Relaxed crystal structures

BaCu3PSe5 (P63/mmc), relaxed in r2SCAN:
{"group": "P6_3/mmc", "cell": {"a": 7.34, "c": 10.702}, "sites": [["Ba", "2a", 0, 0, 0], ["Cu", "6h", 0.7868, 0.5736, 0.25], ["P", "2c", "1/3", "2/3", 0.25], ["Se", "4f", "1/3", "2/3", 0.5755], ["Se", "6h", 0.158, 0.316, 0.25]]}

BaCu3PSe5 (P21/m), relaxed in r2SCAN:
{"group": "P2_1/m", "cell": {"a": 7.64, "b": 7.194, "c": 10.065, "beta": 110.49}, "sites": [["Ba", "2e", 0.2185, 0.25, 0.4489], ["Cu", "2e", 0.2263, 0.25, 0.9107], ["Cu", "4f", 0.0797, 0.564, 0.9199], ["P", "2e", 0.6486, 0.25, 0.2996], ["Se", "2e", 0.3519, 0.25, 0.1631], ["Se", "2e", 0.6823, 0.25, 0.5271], ["Se", "2e", 0.892, 0.25, 0.8844], ["Se", "4f", 0.1814, 0.5015, 0.7292]]}

BaCu3PSe5 (P-1), relaxed in r2SCAN:
{"group": "P-1", "cell": {"a": 8.215, "b": 6.536, "c": 10.009, "alpha": 114.73, "beta": 97.85, "gamma": 86.97}, "sites": [["Ba", "2i", 0.9238, 0.5999, 0.3056], ["P", "2i", 0.9024, 0.9653, 0.0607], ["Se", "2i", 0.0492, 0.0452, 0.2749], ["Se", "2i", 0.809, 0.6108, 0.9527], ["Se", "2i", 0.6921, 0.1915, 0.0651], ["Se", "2i", 0.545, 0.8419, 0.3], ["Se", "2i", 0.2841, 0.5234, 0.4842], ["Cu", "2i", 0.6194, 0.1796, 0.2824], ["Cu", "2i", 0.3686, 0.5429, 0.272], ["Cu", "2i", 0.4572, 0.1991, 0.4733]]}

BaCu3PSe5 (P1), relaxed in r2SCAN:
{"group": "P1", "cell": {"a": 7.881, "b": 6.945, "c": 35.633, "alpha": 89.38, "beta": 95.35, "gamma": 90.02}, "sites": [["Ba", "1a", 0.895, 0.455, 0.069], ["Ba", "1a", 0.0777, 0.5898, 0.9208], ["Ba", "1a", 0.5695, 0.9865, 0.9223], ["Ba", "1a", 0.3195, 0.0979, 0.772], ["Ba", "1a", 0.8224, 0.509, 0.773], ["Ba", "1a", -0.0626, 0.6115, 0.6206], ["Ba", "1a", 0.4385, 1.0367, 0.6249], ["Ba", "1a", 0.2999, 0.0984, 0.489], ["P", "1a", 0.9011, 0.9496, 0.0147], ["P", "1a", 0.1151, 0.0669, 0.9831], ["P", "1a", 0.5674, 0.4938, 0.8657], ["P", "1a", 0.3292, 0.5912, 0.8308], ["P", "1a", 0.779, 1.0129, 0.7162], ["P", "1a", -0.0104, 0.1054, 0.6817], ["P", "1a", 0.4499, 0.5506, 0.5661], ["P", "1a", 0.1999, 0.601, 0.5307], ["Se", "1a", 0.0133, 0.9118, 0.0727], ["Se", "1a", 0.9946, 0.1186, 0.926], ["Se", "1a", 0.8025, 0.6933, 0.9849], ["Se", "1a", 0.2048, 0.3524, 0.0073], ["Se", "1a", 0.6881, 0.1586, 0.0127], ["Se", "1a", 0.3035, 0.8421, 0.9867], ["Se", "1a", 0.4976, 0.4647, 0.9236], ["Se", "1a", 0.3977, 0.6187, 0.7732], ["Se", "1a", 0.6491, 0.2278, 0.8408], ["Se", "1a", 0.2494, 0.8616, 0.855], ["Se", "1a", 0.7506, 0.7246, 0.859], ["Se", "1a", 0.1432, 0.3633, 0.8373], ["Se", "1a", 0.896, 0.9871, 0.7743], ["Se", "1a", 0.872, 0.1319, 0.6241], ["Se", "1a", 0.6756, 0.7472, 0.6914], ["Se", "1a", 0.0904, 0.3755, 0.7055], ["Se", "1a", 0.5898, 0.2438, 0.7097], ["Se", "1a", 0.1763, 0.8736, 0.6884], ["Se", "1a", 0.3737, 0.528, 0.6237], ["Se", "1a", 0.2762, 0.6225, 0.4714], ["Se", "1a", 0.5659, 0.2832, 0.5506], ["Se", "1a", 0.1095, 0.872, 0.5528], ["Se", "1a", 0.6124, 0.7968, 0.5576], ["Se", "1a", 0.0374, 0.3604, 0.539], ["Se", "1a", 0.2273, 0.2893, 0.1281], ["Se", "1a", 0.6991, 0.1625, 0.1294], ["Se", "1a", 0.3652, 0.7983, 0.1799], ["Se", "1a", 0.8529, 0.645, 0.1702], ["Se", "1a", 0.4907, 0.2781, 0.2272], ["Se", "1a", 0.0068, 0.136, 0.2241], ["Se", "1a", 0.6727, 0.8104, 0.274], ["Se", "1a", 0.1528, 0.6307, 0.2693], ["Se", "1a", 0.8022, 0.2911, 0.3153], ["Se", "1a", 0.3026, 0.1129, 0.3161], ["Se", "1a", -0.0587, 0.7586, 0.3716], ["Se", "1a", 0.4062, 0.6194, 0.3671], ["Se", "1a", 0.0656, 0.2465, 0.413], ["Se", "1a", 0.5548, 0.1186, 0.4149], ["Se", "1a", 0.5305, 0.6703, 0.0755], ["Se", "1a", 0.7481, 0.6208, 0.4604], ["Cu", "1a", 0.135, 0.5589, 0.1622], ["Cu", "1a", 0.6144, 0.8361, 0.1356], ["Cu", "1a", 0.3872, 0.5876, 0.1275], ["Cu", "1a", 0.4621, 0.1273, 0.167], ["Cu", "1a", 0.7397, 0.349, 0.1949], ["Cu", "1a", -0.023, 0.2274, 0.1595], ["Cu", "1a", 0.5356, 0.615, 0.2259], ["Cu", "1a", 1.0919, 0.822, 0.2081], ["Cu", "1a", 0.8569, 0.6355, 0.2363], ["Cu", "1a", 0.7484, 0.1332, 0.255], ["Cu", "1a", 0.2326, 0.3016, 0.2599], ["Cu", "1a", 0.4284, -0.23, 0.3048], ["Cu", "1a", 0.6808, 0.5785, 0.3472], ["Cu", "1a", 0.1664, 0.8068, 0.3334], ["Cu", "1a", -0.0887, 0.6174, 0.3062], ["Cu", "1a", 0.0479, 0.1407, 0.3469], ["Cu", "1a", 0.5721, 0.2221, 0.3492], ["Cu", "1a", 0.8226, 0.0508, 0.3895], ["Cu", "1a", 0.0097, 0.5702, 0.4353], ["Cu", "1a", 0.6111, 0.7791, 0.4085], ["Cu", "1a", 0.3115, 0.2955, 0.3786], ["Cu", "1a", 0.6888, -0.0312, 0.0719], ["Cu", "1a", 0.336, 0.4005, 0.0687], ["Cu", "1a", 0.7701, 0.3482, 0.4252]]}

BaCu3PSe5 (P1), relaxed in r2SCAN:
{"group": "P1", "cell": {"a": 7.94, "b": 6.99, "c": 34.564, "alpha": 87.67, "beta": 90.6, "gamma": 90.58}, "sites": [["Ba", "1a", 0.919, 0.44, 0.078], ["Ba", "1a", 0.4349, 0.0064, 0.0749], ["Ba", "1a", 0.1172, 0.568, 0.9236], ["Ba", "1a", 0.6194, 0.9789, 0.9243], ["Ba", "1a", 0.418, 0.1115, 0.7708], ["Ba", "1a", 0.9182, 0.5223, 0.772], ["Ba", "1a", 0.0982, 0.6535, 0.6182], ["Ba", "1a", 0.6041, 0.0605, 0.6193], ["P", "1a", 0.9144, 0.9547, 0.0158], ["P", "1a", 0.1371, 0.0596, 0.9813], ["P", "1a", 0.6285, 0.494, 0.8648], ["P", "1a", 0.4068, 0.5977, 0.8289], ["P", "1a", 0.8999, 0.0347, 0.7126], ["P", "1a", 0.1206, 0.1371, 0.6767], ["P", "1a", 0.6185, 0.5764, 0.5592], ["P", "1a", 0.3855, 0.6479, 0.5226], ["Se", "1a", 0.9995, 0.9218, 0.0761], ["Se", "1a", 0.043, 0.0948, 0.9217], ["Se", "1a", 0.8247, 0.6902, 0.9907], ["Se", "1a", 0.2304, 0.3167, 0.0088], ["Se", "1a", 0.726, 0.1801, 0.0103], ["Se", "1a", 0.3205, 0.8285, 0.9882], ["Se", "1a", 0.5373, 0.4546, 0.9239], ["Se", "1a", 0.4986, 0.6368, 0.7697], ["Se", "1a", 0.717, 0.2334, 0.8388], ["Se", "1a", 0.3173, 0.8578, 0.8547], ["Se", "1a", 0.8177, 0.7218, 0.8586], ["Se", "1a", 0.2186, 0.3688, 0.8351], ["Se", "1a", 0.9945, 0.9992, 0.7718], ["Se", "1a", 1.0235, 0.1699, 0.6174], ["Se", "1a", 0.8065, 0.7728, 0.6868], ["Se", "1a", 0.2132, 0.4006, 0.7018], ["Se", "1a", 0.7141, 0.2624, 0.7056], ["Se", "1a", 0.3069, 0.9099, 0.6832], ["Se", "1a", 0.5233, 0.5506, 0.6182], ["Se", "1a", 0.447, 0.6727, 0.4581], ["Se", "1a", 0.7206, 0.3137, 0.5375], ["Se", "1a", 0.321, 0.9373, 0.5393], ["Se", "1a", 0.8047, 0.8066, 0.5499], ["Se", "1a", 0.2032, 0.425, 0.5383], ["Se", "1a", 0.5078, 0.5223, 0.0757], ["Se", "1a", 0.1907, 0.2207, 0.1549], ["Se", "1a", 0.7017, 0.211, 0.1546], ["Se", "1a", 0.4515, 0.7292, 0.1614], ["Se", "1a", 0.9497, 0.7186, 0.1629], ["Se", "1a", 0.1635, 0.5126, 0.2548], ["Se", "1a", 0.6607, 0.5142, 0.2573], ["Se", "1a", 0.453, 0.015, 0.256], ["Se", "1a", 0.9471, 0.0244, 0.2572], ["Se", "1a", 0.1694, 0.8211, 0.3504], ["Se", "1a", 0.6576, 0.8123, 0.3532], ["Se", "1a", 0.4293, 0.3345, 0.3532], ["Se", "1a", 0.9342, 0.3083, 0.3512], ["Se", "1a", 0.9893, 0.6789, 0.4462], ["Se", "1a", 0.6982, 0.1546, 0.445], ["Se", "1a", 0.1963, 0.1546, 0.4423], ["Cu", "1a", 0.4402, 0.4091, 0.138], ["Cu", "1a", 0.196, 0.542, 0.1766], ["Cu", "1a", 0.701, 0.5379, 0.1733], ["Cu", "1a", 0.9516, 0.0419, 0.183], ["Cu", "1a", 0.2797, 0.238, 0.2192], ["Cu", "1a", 0.7562, 0.2489, 0.2206], ["Cu", "1a", 0.329, 0.7645, 0.2215], ["Cu", "1a", 0.8299, 0.7522, 0.2241], ["Cu", "1a", 0.1967, 0.8486, 0.2829], ["Cu", "1a", 0.7186, 0.8488, 0.2865], ["Cu", "1a", 0.4009, 0.3416, 0.2826], ["Cu", "1a", 0.9046, 0.3417, 0.2822], ["Cu", "1a", 0.1781, 0.5057, 0.3264], ["Cu", "1a", 0.4188, 0.0132, 0.3277], ["Cu", "1a", 0.6894, 0.4978, 0.3279], ["Cu", "1a", 0.1845, 0.1296, 0.3757], ["Cu", "1a", 0.6723, 0.1477, 0.3754], ["Cu", "1a", 0.931, 0.6198, 0.3776], ["Cu", "1a", 0.9577, 0.3412, 0.4453], ["Cu", "1a", 0.7776, 0.8638, 0.416], ["Cu", "1a", 0.4426, 0.3495, 0.4341], ["Cu", "1a", 0.9388, 0.5339, 0.5103], ["Cu", "1a", 0.4422, 0.0492, 0.4778], ["Cu", "1a", 0.7131, 0.5368, 0.4557]]}

BaCu3PSe5 (P-1), relaxed in r2SCAN:
{"group": "P-1", "cell": {"a": 7.382, "b": 7.636, "c": 18.451, "alpha": 88.38, "beta": 84.41, "gamma": 66.3}, "sites": [["Ba", "2i", 0.0348, 0.075, 0.2503], ["Ba", "2i", 0.3433, 0.3139, 0.5686], ["Cu", "2i", 0.0165, 0.5692, 0.14], ["Cu", "2i", 0.043, 0.0893, 0.0468], ["Cu", "2i", 0.2043, 0.7221, 0.0517], ["Cu", "2i", 0.344, 0.1539, 0.999], ["Cu", "2i", 0.427, 0.4374, 0.9515], ["Cu", "2i", 0.4446, 0.6178, 0.8162], ["P", "2i", 0.237, 0.5353, 0.3342], ["P", "2i", 0.4377, 0.2259, 0.3509], ["Se", "2i", 0.0155, 0.4529, 0.7249], ["Se", "2i", 0.1259, 0.6676, 0.4412], ["Se", "2i", 0.1378, 0.1167, 0.9104], ["Se", "2i", 0.1499, 0.6248, 0.8853], ["Se", "2i", 0.253, 0.1009, 0.4128], ["Se", "2i", 0.3246, 0.7723, 0.5871], ["Se", "2i", 0.3471, 0.3934, 0.0847], ["Se", "2i", 0.374, 0.9083, 0.0917], ["Se", "2i", 0.4311, 0.6489, 0.27], ["Se", "2i", 0.4498, 0.9044, 0.7572]]}
